Relaxed structures from a DFT study of a Ga dangling bond (backed by three N) near the interface of Si3N4 on the polar faces of Al0.25Ga0.75N

They can include metastable forms and reference structures, such as a clean host or a free molecule. Learned potentials proposed many of the starting structures, and made any amorphous part.

A periodic cell (Al20Ga55H20N146Si50, charge -1), relaxed in r2SCAN:
291
Lattice="11.4786 0 0 -0.4415 11.4701 0 -0.3003 -0.2072 23.7841" pbc="T T T"
H 7.297 10.322 0.013
N 10.199 1.202 0.476
N 0.041 6.633 0.538
N 9.173 4.408 0.674
N 6.994 1.981 0.778
N 3.834 2.718 0.826
N 0.751 3.524 0.837
N 6.094 5.027 0.756
N 2.128 8.9 0.836
N 10.566 9.684 0.817
N 4.307 11.08 0.771
N 1.639 0.419 0.941
N 3.104 5.808 0.939
N 8.307 7.375 0.914
N 5.247 8.044 0.903
N 7.474 10.425 1.001
Ga 8.745 2.499 1.241
Ga 10.143 7.861 1.329
Al 9.254 10.972 1.314
Ga 6.539 0.278 1.417
Ga 3.364 0.897 1.431
Al 0.408 1.681 1.353
Ga 5.691 3.191 1.39
Ga 10.951 4.874 1.396
Ga 7.837 5.575 1.439
Al 4.768 6.27 1.441
Ga 1.793 7.05 1.369
Al 0.844 10.191 1.411
Ga 2.582 4.099 1.452
Ga 6.99 8.636 1.537
Ga 3.905 9.333 1.491
N 8.796 2.518 3.249
N 9.234 10.941 3.231
N 0.365 1.758 3.269
N 5.668 3.324 3.349
N 10.97 4.849 3.308
N 10.109 7.847 3.289
N 0.868 10.08 3.32
N 6.533 0.209 3.364
N 3.497 0.958 3.378
N 2.582 4.06 3.399
N 7.83 5.551 3.362
N 4.83 6.332 3.364
N 1.742 7.116 3.367
N 6.953 8.617 3.445
N 3.902 9.323 3.416
Ga 1.692 0.449 3.924
Ga 10.105 1.246 3.945
Ga 7.003 2.016 3.932
Al 3.048 5.832 3.924
Ga 10.555 9.654 3.933
Ga 3.909 2.757 3.988
Ga 0.811 3.521 3.968
Ga 9.207 4.29 3.951
Al 6.093 5.059 3.971
Ga -0.027 6.613 3.991
Ga 8.338 7.347 3.975
Al 5.222 8.082 4.012
Al 2.143 8.86 3.998
Ga 7.461 10.439 3.969
Ga 4.35 11.148 4.034
N 3.006 5.847 5.847
N 1.704 0.465 5.893
N 10.109 1.232 5.894
N 6.996 1.962 5.899
N 3.905 2.753 5.927
N 0.784 3.547 5.921
N 9.261 4.305 5.897
N 6.114 5.046 5.854
N -0.022 6.563 5.939
N 8.344 7.366 5.908
N 5.199 8.135 5.89
N 2.172 8.859 5.898
N 10.547 9.658 5.882
N 7.43 10.462 5.918
N 4.379 11.134 5.982
Al 6.556 0.219 6.54
Ga 8.771 2.503 6.519
Ga 5.678 3.262 6.543
Ga 2.58 4.053 6.532
Al 10.992 4.806 6.525
Ga 7.882 5.562 6.499
Ga 4.784 6.324 6.521
Al 1.73 7.101 6.495
Ga 10.122 7.88 6.537
Ga 6.985 8.65 6.509
Al 3.902 9.372 6.531
Ga 3.464 0.968 6.576
Ga 0.397 1.74 6.572
Ga 0.841 10.154 6.565
Ga 9.219 10.922 6.55
N 6.547 0.224 8.438
N 11.004 4.797 8.416
N 7.837 5.559 8.429
N 1.737 7.103 8.38
N 6.955 8.633 8.448
N 3.933 9.337 8.416
N 3.438 1.005 8.531
N 0.436 1.701 8.539
N 8.772 2.507 8.453
N 5.642 3.287 8.495
N 2.626 4.007 8.489
N 4.839 6.32 8.473
N 10.117 7.921 8.473
N 0.859 10.205 8.536
N 9.221 10.921 8.494
Ga 9.21 4.316 9.036
Ga -0.029 6.611 9.031
Ga 8.325 7.366 9.022
Al 5.232 8.096 9.035
Ga 10.101 1.239 9.127
Ga 6.997 2.005 9.113
Al 3.913 2.753 9.131
Ga 0.853 3.522 9.144
Al 6.119 5.035 9.059
Ga 3.032 5.819 9.094
Ga 2.165 8.864 9.123
Ga 7.437 10.418 9.101
Ga 4.323 11.143 9.095
Al 1.746 0.464 9.206
Ga 10.567 9.707 9.209
N 6.143 5.006 10.942
N -0.007 6.655 10.947
N 8.353 7.39 10.924
N 5.219 8.089 10.915
N 3.917 2.761 11.022
N 9.206 4.323 10.951
N 2.974 5.849 11.034
N 4.284 11.05 11.025
N 1.726 0.47 11.136
N 10.088 1.3 11.058
N 7.067 1.99 11.07
N 0.827 3.505 11.134
N 2.189 8.814 11.085
N 7.44 10.419 11.052
N 10.564 9.771 11.217
Ga 10.975 4.878 11.533
Ga 6.486 0.178 11.619
Al 8.814 2.587 11.604
Ga 7.869 5.627 11.595
Ga 4.797 6.273 11.558
Ga 10.106 7.916 11.606
Ga 6.99 8.607 11.573
Al 3.942 9.272 11.611
Al 0.365 1.715 11.672
Ga 5.695 3.234 11.675
Al 1.68 7.077 11.678
Ga 2.62 4.059 11.78
Ga 9.122 11.047 11.82
Ga 3.511 0.981 11.862
Ga 0.95 10.128 11.879
H 0.252 1.519 13.245
N 6.067 0.092 13.446
N 9.037 2.959 13.39
N 10.808 5.233 13.446
N 6.974 8.256 13.44
N 8.093 5.777 13.503
N 5.007 6.108 13.451
N 1.4 7.162 13.546
N 9.995 7.838 13.496
N 2.964 4.29 13.644
N 4.059 8.695 13.556
N 5.479 3.1 13.678
N 8.985 0.033 13.773
N 1.563 9.836 13.825
H 0.001 4.565 13.866
Si 9.17 4.575 13.938
Si 4.796 1.106 14.028
Si 8.396 7.424 14.003
Si 5.49 7.61 14.039
H 4.278 9.616 13.971
H 6.419 3.03 14.089
Si -0.21 6.86 14.112
Si 4.59 4.625 14.18
H 0.455 2.672 14.286
Si 2.385 8.351 14.316
H 9.217 10.958 14.346
Si 7.326 -0.031 14.585
Si 8.899 1.76 14.612
N 0.57 3.437 14.965
Si 2.185 3.916 15.096
Si 0.864 10.592 15.118
N 7.438 1.475 15.326
N 1.472 0.797 15.384
N 9.255 4.349 15.604
N 10.642 10.627 15.559
N 4.463 0.335 15.69
N 3.331 2.696 15.681
N 8.457 7.893 15.706
N 6.498 10.209 15.727
N 10.176 1.876 15.794
N 5.683 7.657 15.752
N 4.718 4.79 15.921
N -0.375 6.817 15.87
Si 10.668 3.486 16.021
N 2.801 8.05 16.005
Si -0.116 0.788 16.16
Si 2.939 1.155 16.17
H 9.073 5.128 16.22
N 1.97 5.265 16.242
Si 7.013 8.644 16.252
Si 9.793 7.597 16.742
Si 4.366 7.922 16.747
Si 5.196 10.852 16.724
H 6.376 1.97 16.8
Si 4.533 3.288 16.787
N 1.273 10.018 16.76
Si 3.473 5.365 17.036
Si 0.519 5.772 16.999
Si -0.376 10.184 17.169
N 4.231 9.556 17.413
N 5.655 2.263 17.502
N -0.371 4.228 17.473
Si 2.5 9.158 17.451
H 6.805 6.042 17.677
N 2.543 1.351 17.815
N 10.29 8.907 17.813
N -0.149 0.293 17.887
N 9.393 6.436 17.93
N 4.065 6.679 17.939
N 6.823 0.086 18.009
N 3.507 3.969 18.025
N 7.076 8.773 17.981
H 1.964 0.632 18.221
H 8.828 2.13 18.353
N 0.605 6.753 18.447
Si 7.922 5.992 18.631
Si 7.354 10.355 18.716
Si 2.653 2.74 18.793
Si 10.07 3.889 18.894
Si 5.918 1.256 18.957
N 9.643 2.205 18.963
N 8.355 4.429 19.182
Si 10.56 6.516 19.213
N 2.097 8.847 19.197
Si 10.347 0.68 19.279
N 8.958 10.669 19.371
Si 6.49 8.126 19.543
Si 10.095 9.296 19.507
Si 4.271 6.276 19.663
N 4.963 -0.057 19.804
N 1.272 3.032 19.821
Si 1.601 7.267 19.797
N 10.916 4.985 19.934
N 3.764 2.318 20.008
N 5.419 4.904 20.01
N 2.56 5.855 20.125
N 7.489 6.866 20.084
N 4.885 7.922 20.113
N 6.377 2.477 20.178
N 9.895 7.765 20.176
N 6.626 9.75 20.161
Si 7.107 4.033 20.267
N 2.129 0.315 20.378
Si 1.707 10.061 20.441
Si 1.111 4.657 20.465
N -0.041 9.884 20.47
Si 3.764 0.749 20.647
Si 4.885 3.37 20.592
Si 4.773 9.74 20.642
Si 1.117 1.6 20.906
N 10.974 0.94 20.998
H -0.397 10.704 20.978
Si 8.681 7.369 21.313
N 0.702 7.369 21.423
H 0.162 8.234 21.377
N 3.131 9.871 21.533
Si 7.251 10.089 21.758
N 8.361 0.279 22.021
N 7.348 4.302 22.016
N 0.766 4.831 22.183
N 9.536 6.029 22.218
N 8.195 8.742 22.172
N 4.068 0.939 22.329
N 4.516 3.643 22.26
N 5.526 10.146 22.253
H 7.56 0.815 22.377
Si 9.801 1.255 22.37
N 1.662 2.299 22.394
N 10.105 3.035 22.379
H 5.487 6.138 22.384
Si -0.171 6.244 22.498
Si 8.954 4.401 22.679
Si 5.771 4.745 22.782
Si 4.046 10.825 22.802
Si 3.423 2.414 22.887
Si 0.367 3.351 22.896
H 1.903 8.674 23.598
H 10.215 9.455 23.577
H 7.952 7.33 23.687
H 4.977 7.9 23.666

A periodic cell (Al20Ga55H20N146Si50, charge +1), relaxed in r2SCAN:
291
Lattice="11.4786 0 0 -0.4415 11.4701 0 -0.3003 -0.2072 23.7841" pbc="T T T"
H 7.252 10.322 0.018
N 10.194 1.202 0.472
N 0.04 6.632 0.539
N 9.173 4.41 0.679
N 6.986 1.982 0.787
N 3.83 2.715 0.838
N 0.747 3.522 0.84
N 6.087 5.028 0.769
N 2.123 8.899 0.838
N 10.559 9.681 0.814
N 4.301 11.082 0.778
N 1.633 0.418 0.949
N 3.098 5.804 0.95
N 8.299 7.37 0.914
N 5.239 8.043 0.907
N 7.461 10.424 1.001
Ga 8.739 2.499 1.234
Ga 10.136 7.857 1.321
Al 9.244 10.969 1.3
Ga 6.532 0.279 1.422
Ga 3.357 0.894 1.436
Al 0.401 1.679 1.351
Ga 5.684 3.191 1.396
Ga 10.949 4.874 1.395
Ga 7.833 5.572 1.441
Al 4.761 6.27 1.446
Ga 1.788 7.049 1.368
Al 0.835 10.188 1.407
Ga 2.575 4.096 1.455
Ga 6.983 8.632 1.534
Ga 3.898 9.331 1.491
N 8.786 2.514 3.248
N 9.222 10.936 3.223
N 0.353 1.753 3.272
N 10.96 4.844 3.309
N 10.098 7.839 3.285
N 0.856 10.075 3.322
N 6.522 0.204 3.374
N 3.487 0.953 3.388
N 5.656 3.319 3.359
N 2.573 4.052 3.406
N 7.821 5.545 3.366
N 4.821 6.327 3.37
N 1.731 7.11 3.368
N 6.944 8.611 3.445
N 3.893 9.32 3.42
Ga 1.679 0.443 3.91
Ga 10.09 1.238 3.93
Ga 6.995 2.013 3.92
Ga 9.198 4.285 3.943
Al 3.038 5.827 3.914
Ga 10.539 9.646 3.915
Ga 3.898 2.751 3.986
Ga 0.799 3.518 3.956
Al 6.084 5.056 3.967
Ga -0.038 6.608 3.982
Ga 8.328 7.34 3.967
Al 5.214 8.075 4.005
Al 2.132 8.852 3.985
Ga 7.452 10.43 3.957
Ga 4.339 11.141 4.029
N 2.995 5.839 5.847
N 1.689 0.456 5.9
N 10.088 1.222 5.887
N 6.983 1.956 5.898
N 3.889 2.744 5.942
N 0.769 3.543 5.916
N 9.247 4.297 5.898
N 6.102 5.039 5.856
N -0.036 6.555 5.938
N 8.33 7.355 5.908
N 5.189 8.123 5.889
N 2.159 8.845 5.891
N 10.526 9.646 5.871
N 7.418 10.45 5.914
N 4.363 11.126 5.996
Al 6.551 0.211 6.514
Ga 0.371 1.739 6.536
Ga 8.757 2.498 6.502
Ga 5.67 3.257 6.521
Ga 2.561 4.051 6.511
Al 10.976 4.8 6.514
Ga 7.869 5.554 6.489
Ga 4.77 6.314 6.509
Al 1.715 7.088 6.482
Ga 10.106 7.867 6.521
Ga 6.974 8.639 6.495
Al 3.887 9.352 6.507
Ga 0.821 10.13 6.524
Ga 9.205 10.91 6.532
Ga 3.448 0.958 6.556
N 6.545 0.212 8.426
N 8.75 2.5 8.449
N 10.987 4.785 8.414
N 7.821 5.548 8.43
N 1.721 7.089 8.376
N 6.94 8.621 8.446
N 3.916 9.31 8.404
N 0.397 1.702 8.512
N 5.63 3.281 8.49
N 2.603 4.004 8.484
N 4.823 6.305 8.475
N 10.099 7.901 8.467
N 0.831 10.169 8.502
N 9.207 10.907 8.491
N 3.416 0.989 8.577
Ga 9.195 4.309 9.022
Al 6.106 5.03 9.048
Ga -0.045 6.597 9.019
Ga 8.309 7.352 9.007
Al 5.222 8.075 9.023
Ga 4.344 11.094 9.008
Al 1.658 0.431 9.101
Ga 10.071 1.23 9.1
Ga 6.981 1.997 9.083
Al 3.903 2.781 9.07
Ga 0.831 3.515 9.123
Ga 3.016 5.814 9.085
Ga 2.144 8.846 9.101
Ga 7.428 10.399 9.082
Ga 10.546 9.677 9.18
N 9.19 4.31 10.947
N 6.12 4.989 10.947
N -0.02 6.637 10.943
N 8.337 7.375 10.918
N 5.207 8.078 10.911
N 10.061 1.289 11.047
N 3.906 2.751 11.025
N 2.962 5.83 11.036
N 4.287 11.022 10.995
N 1.644 0.427 11.056
N 7.039 1.981 11.058
N 0.815 3.487 11.13
N 2.175 8.8 11.072
N 7.418 10.411 11.052
Ga 3.447 0.925 11.242
N 10.552 9.746 11.205
Ga 10.96 4.866 11.524
Ga 6.48 0.185 11.609
Al 0.332 1.708 11.648
Al 8.789 2.579 11.576
Ga 5.69 3.226 11.648
Ga 7.859 5.617 11.584
Ga 4.78 6.266 11.558
Ga 10.091 7.889 11.599
Ga 6.98 8.588 11.56
Al 3.921 9.238 11.611
Al 1.664 7.063 11.673
Ga 2.579 4.066 11.8
Ga 9.128 11.017 11.754
Ga 0.927 10.083 11.878
H 0.244 1.479 13.222
N 6.069 0.104 13.441
N 8.948 2.941 13.382
N 10.794 5.201 13.449
N 6.98 8.287 13.446
N 8.073 5.768 13.499
N 5.007 6.117 13.453
N 1.392 7.156 13.543
N 9.99 7.816 13.491
N 4.061 8.697 13.552
N 2.963 4.271 13.658
N 9.017 -0.006 13.796
N 5.59 3.152 13.752
N 1.588 9.84 13.804
H 6.565 3.428 13.937
H -0.015 4.535 13.87
Si 9.151 4.565 13.936
Si 8.394 7.417 14.008
Si 5.493 7.624 14.046
H 4.255 9.629 13.956
Si -0.216 6.842 14.117
Si 4.558 4.673 14.225
H 0.458 2.652 14.3
Si 2.385 8.341 14.317
H 9.311 10.958 14.35
Si 5.704 1.411 14.55
Si 6.954 11.191 14.487
Si 8.88 1.72 14.567
N 0.561 3.398 14.997
Si 2.179 3.909 15.126
Si 0.906 10.606 15.106
N 7.321 1.392 15.196
N 1.552 0.808 15.366
N 10.681 10.658 15.522
N 9.208 4.315 15.602
N 3.385 2.747 15.703
N 8.464 7.863 15.711
N 4.685 0.501 15.783
N 10.127 1.84 15.761
N 5.69 7.661 15.754
N 6.58 10.181 15.78
N -0.384 6.796 15.866
Si 10.629 3.465 16.03
N 4.709 4.853 15.951
N 2.81 8.048 16.002
Si -0.077 0.812 16.139
Si 3.036 1.191 16.154
H 9.04 5.105 16.212
N 1.951 5.265 16.241
Si 7.037 8.594 16.298
Si 4.372 7.935 16.749
N 1.286 10.02 16.742
Si 9.804 7.587 16.75
Si 5.274 10.87 16.792
Si 4.544 3.364 16.852
H 6.467 2.121 16.973
Si 0.501 5.76 17.007
Si 3.438 5.409 17.06
Si -0.366 10.199 17.146
N 4.24 9.585 17.378
N 11.083 4.216 17.469
Si 2.507 9.167 17.457
N 5.706 2.396 17.599
H 6.814 6.048 17.691
N 2.592 1.364 17.792
N 10.296 8.921 17.788
N -0.135 0.317 17.858
N 9.4 6.434 17.94
N 6.85 0.131 18.036
N 4.052 6.714 17.956
N 7.08 8.779 18.007
N 3.485 4.015 18.054
H 2.038 0.625 18.199
N 0.608 6.755 18.441
H 8.743 2.144 18.519
Si 7.929 5.994 18.65
Si 7.373 10.37 18.741
Si 2.671 2.742 18.801
Si 10.065 3.891 18.91
Si 5.911 1.286 19.024
N 9.652 2.21 18.97
N 8.357 4.43 19.199
Si 10.569 6.516 19.226
N 2.108 8.855 19.19
Si 10.367 0.689 19.275
N 8.981 10.679 19.355
Si 10.111 9.301 19.495
Si 6.503 8.132 19.575
Si 4.275 6.285 19.683
N 4.978 -0.061 19.813
N 1.301 3.033 19.829
Si 1.605 7.274 19.798
N 10.933 4.983 19.933
N 3.824 2.304 19.972
N 5.424 4.908 20.02
N 2.565 5.866 20.131
N 7.5 6.867 20.1
N 4.895 7.931 20.128
N 6.405 2.481 20.244
N 9.9 7.776 20.169
N 6.642 9.76 20.176
Si 7.113 4.051 20.3
N 2.142 0.326 20.363
N -0.028 9.894 20.45
Si 1.717 10.07 20.437
Si 1.127 4.66 20.475
Si 4.897 3.376 20.618
Si 3.774 0.745 20.654
Si 4.782 9.74 20.663
Si 1.126 1.6 20.913
N 10.987 0.94 20.996
H -0.39 10.706 20.968
Si 8.696 7.379 21.324
N 0.705 7.374 21.416
H 0.162 8.237 21.375
N 3.137 9.883 21.532
Si 7.263 10.098 21.776
N 8.366 0.288 22.011
N 7.346 4.331 22.038
N 0.776 4.833 22.187
N 9.547 6.034 22.215
N 8.21 8.752 22.178
H 7.559 0.837 22.333
N 4.071 0.947 22.333
N 4.504 3.653 22.272
N 5.53 10.152 22.265
Si 9.805 1.262 22.371
N 1.666 2.298 22.4
N 10.107 3.041 22.377
H 5.467 6.148 22.399
Si -0.163 6.246 22.501
Si 8.957 4.41 22.689
Si 5.761 4.757 22.799
Si 4.048 10.832 22.812
Si 3.42 2.416 22.901
Si 0.368 3.354 22.899
H 1.898 8.673 23.6
H 10.208 9.45 23.574
H 7.941 7.32 23.686
H 4.966 7.894 23.67

A periodic cell (Al20Ga55H20N146Si50, net moment 1 μB), relaxed in r2SCAN:
291
Lattice="11.4786 0 0 -0.4415 11.4701 0 -0.3003 -0.2072 23.7841" pbc="T T T"
H 7.267 10.318 0.014
N 10.196 1.202 0.47
N 0.042 6.632 0.536
N 9.174 4.409 0.677
N 6.989 1.981 0.777
N 3.831 2.716 0.831
N 0.749 3.522 0.834
N 6.089 5.028 0.764
N 2.124 8.899 0.833
N 10.561 9.681 0.813
N 4.303 11.081 0.773
N 1.634 0.417 0.938
N 3.101 5.806 0.938
N 8.302 7.371 0.913
N 5.242 8.043 0.903
N 7.466 10.423 0.999
Ga 8.74 2.498 1.237
Al 0.403 1.679 1.349
Ga 10.139 7.858 1.325
Al 9.248 10.969 1.305
Ga 6.535 0.279 1.419
Ga 3.357 0.895 1.432
Ga 5.687 3.189 1.393
Ga 10.951 4.873 1.395
Ga 7.834 5.572 1.441
Al 4.762 6.27 1.445
Ga 1.791 7.049 1.369
Al 0.838 10.188 1.405
Ga 2.578 4.098 1.452
Ga 6.985 8.633 1.536
Ga 3.9 9.331 1.488
N 8.788 2.515 3.246
N 9.226 10.937 3.224
N 0.356 1.754 3.265
N 10.963 4.845 3.307
N 10.101 7.841 3.285
N 0.859 10.075 3.316
N 6.526 0.206 3.365
N 3.489 0.954 3.378
N 5.66 3.32 3.351
N 2.575 4.056 3.399
N 7.823 5.546 3.364
N 4.823 6.328 3.366
N 1.734 7.111 3.365
N 6.946 8.613 3.444
N 3.895 9.32 3.414
Ga 1.682 0.444 3.914
Ga 10.095 1.241 3.935
Ga 6.996 2.013 3.927
Ga 9.2 4.286 3.947
Al 3.04 5.828 3.921
Ga 10.545 9.649 3.922
Ga 3.901 2.753 3.983
Ga 0.803 3.517 3.961
Al 6.085 5.056 3.969
Ga -0.034 6.609 3.986
Ga 8.33 7.342 3.971
Al 5.214 8.077 4.008
Al 2.135 8.855 3.989
Ga 7.454 10.434 3.963
Ga 4.342 11.143 4.028
N 2.997 5.841 5.846
N 1.691 0.458 5.886
N 10.094 1.226 5.888
N 6.986 1.957 5.897
N 3.893 2.748 5.925
N 0.773 3.543 5.915
N 9.251 4.298 5.896
N 6.104 5.041 5.854
N -0.033 6.557 5.937
N 8.334 7.358 5.907
N 5.19 8.127 5.887
N 2.162 8.85 5.891
N 10.533 9.65 5.874
N 7.42 10.454 5.915
N 4.367 11.127 5.98
Al 6.546 0.212 6.526
Ga 8.759 2.497 6.509
Ga 5.667 3.257 6.531
Ga 2.568 4.048 6.521
Al 10.981 4.8 6.518
Ga 7.871 5.555 6.494
Ga 4.772 6.318 6.515
Al 1.72 7.093 6.488
Ga 10.111 7.872 6.527
Ga 6.975 8.642 6.5
Al 3.891 9.363 6.518
Ga 0.829 10.142 6.543
Ga 9.209 10.914 6.538
Ga 3.451 0.962 6.559
Ga 0.382 1.737 6.552
N 6.535 0.214 8.43
N 10.99 4.788 8.414
N 7.824 5.551 8.429
N 1.725 7.092 8.377
N 6.943 8.624 8.444
N 3.92 9.325 8.407
N 3.42 0.997 8.523
N 0.415 1.699 8.521
N 8.755 2.5 8.45
N 5.628 3.28 8.49
N 2.61 4.002 8.483
N 4.826 6.312 8.473
N 10.104 7.908 8.469
N 0.844 10.187 8.514
N 9.21 10.912 8.489
Ga 9.198 4.31 9.026
Al 6.104 5.029 9.05
Ga -0.04 6.6 9.023
Ga 8.313 7.357 9.011
Al 5.22 8.087 9.026
Ga 10.086 1.233 9.106
Ga 6.979 1.996 9.089
Al 3.896 2.75 9.105
Ga 0.84 3.513 9.131
Ga 3.019 5.81 9.089
Ga 2.152 8.854 9.108
Ga 7.425 10.407 9.082
Ga 4.308 11.13 9.061
Al 1.713 0.45 9.161
Ga 10.558 9.69 9.185
N 9.192 4.312 10.949
N 6.127 4.997 10.944
N -0.019 6.64 10.946
N 8.341 7.379 10.92
N 5.209 8.081 10.913
N 10.064 1.294 11.05
N 3.901 2.766 11.011
N 2.963 5.839 11.036
N 7.427 10.411 11.045
N 4.27 11.035 11
N 1.667 0.444 11.078
N 7.038 1.98 11.061
N 0.815 3.492 11.132
N 2.177 8.802 11.076
N 10.554 9.749 11.204
Ga 10.965 4.864 11.523
Ga 6.46 0.169 11.588
Al 8.784 2.578 11.575
Ga 5.668 3.225 11.633
Ga 7.858 5.619 11.58
Ga 4.781 6.269 11.554
Ga 10.096 7.897 11.598
Ga 6.981 8.595 11.558
Al 3.926 9.262 11.602
Ga 3.464 0.954 11.742
Al 0.348 1.702 11.651
Al 1.668 7.068 11.673
Ga 9.13 11.023 11.748
Ga 2.601 4.055 11.785
Ga 0.941 10.115 11.862
H 0.216 1.504 13.23
N 6.09 0.034 13.425
N 8.944 2.945 13.383
N 10.792 5.202 13.45
N 6.979 8.287 13.448
N 8.073 5.771 13.497
N 5.008 6.116 13.452
N 1.393 7.149 13.546
N 9.991 7.818 13.493
N 4.056 8.697 13.553
N 5.585 3.155 13.735
N 2.956 4.284 13.657
N 9.023 -0.003 13.799
N 1.57 9.828 13.812
H 6.559 3.417 13.94
H -0.017 4.536 13.868
Si 9.148 4.567 13.932
H 4.254 9.633 13.946
Si 8.394 7.417 14.004
Si 5.488 7.625 14.04
Si -0.215 6.842 14.113
Si 4.557 4.666 14.213
H 0.447 2.652 14.291
Si 2.381 8.342 14.313
H 9.322 10.968 14.349
Si 5.644 1.368 14.471
Si 6.959 11.184 14.482
Si 8.853 1.72 14.562
N 0.554 3.392 14.999
Si 2.174 3.904 15.117
Si 0.897 10.604 15.105
N 7.281 1.388 15.157
N 1.532 0.807 15.371
N 10.671 10.653 15.529
N 9.204 4.321 15.601
N 3.373 2.744 15.703
N 8.463 7.86 15.712
N 4.667 0.479 15.767
N 10.104 1.839 15.766
N 5.687 7.659 15.753
N 6.587 10.18 15.786
N 4.709 4.845 15.945
N -0.384 6.795 15.866
Si 10.62 3.461 16.025
N 2.805 8.047 16.004
Si -0.094 0.811 16.134
Si 3.028 1.183 16.137
H 9.043 5.115 16.206
N 1.949 5.258 16.245
Si 7.035 8.591 16.294
Si 9.804 7.587 16.747
Si 4.369 7.932 16.746
N 1.283 10.024 16.748
Si 4.54 3.353 16.838
Si 5.268 10.868 16.777
H 6.435 2.083 16.935
Si 0.499 5.756 17.003
Si 3.441 5.4 17.053
Si -0.368 10.201 17.149
N 4.242 9.581 17.381
N 11.075 4.212 17.467
Si 2.506 9.167 17.45
N 5.7 2.378 17.584
H 6.81 6.048 17.69
N 2.596 1.356 17.785
N 10.297 8.919 17.791
N -0.143 0.318 17.86
N 9.398 6.436 17.94
N 6.853 0.126 18.031
N 4.053 6.707 17.952
N 7.082 8.771 18.007
N 3.491 4.009 18.052
H 2.038 0.619 18.189
N 0.605 6.75 18.441
H 8.749 2.139 18.493
Si 7.927 5.994 18.647
Si 7.371 10.364 18.734
Si 2.669 2.736 18.79
Si 10.061 3.888 18.905
Si 5.915 1.282 19.01
N 9.643 2.208 18.976
N 8.354 4.43 19.195
Si 10.567 6.514 19.224
N 2.107 8.851 19.189
Si 10.362 0.687 19.274
N 8.978 10.674 19.359
Si 10.11 9.298 19.495
Si 6.501 8.128 19.571
Si 4.273 6.282 19.674
N 4.978 -0.059 19.809
N 1.295 3.03 19.82
Si 1.604 7.27 19.794
N 10.928 4.98 19.931
N 3.809 2.307 19.979
N 5.424 4.907 20.017
N 2.564 5.862 20.129
N 7.498 6.865 20.1
N 4.893 7.927 20.125
N 6.398 2.481 20.232
N 9.9 7.773 20.17
N 6.639 9.758 20.172
Si 7.109 4.048 20.293
N 2.14 0.322 20.362
Si 1.717 10.066 20.433
Si 1.124 4.656 20.468
N -0.029 9.891 20.451
Si 3.773 0.746 20.649
Si 4.892 3.375 20.611
Si 4.781 9.74 20.656
Si 1.125 1.599 20.906
N 10.985 0.939 20.995
H -0.389 10.704 20.967
Si 8.695 7.376 21.321
N 0.705 7.371 21.415
H 0.163 8.236 21.374
N 3.137 9.88 21.529
Si 7.26 10.097 21.771
N 8.366 0.286 22.011
N 7.347 4.326 22.033
N 0.774 4.831 22.182
N 9.546 6.032 22.215
N 8.207 8.75 22.174
H 7.562 0.831 22.347
N 4.07 0.945 22.328
N 4.506 3.652 22.267
N 5.53 10.151 22.26
Si 9.805 1.259 22.37
N 1.666 2.298 22.393
N 10.106 3.039 22.375
H 5.471 6.145 22.393
Si -0.163 6.244 22.5
Si 8.956 4.408 22.686
Si 5.763 4.754 22.795
Si 4.048 10.831 22.808
Si 3.421 2.416 22.895
Si 0.369 3.352 22.895
H 1.9 8.671 23.595
H 10.207 9.45 23.572
H 7.944 7.322 23.686
H 4.971 7.893 23.666
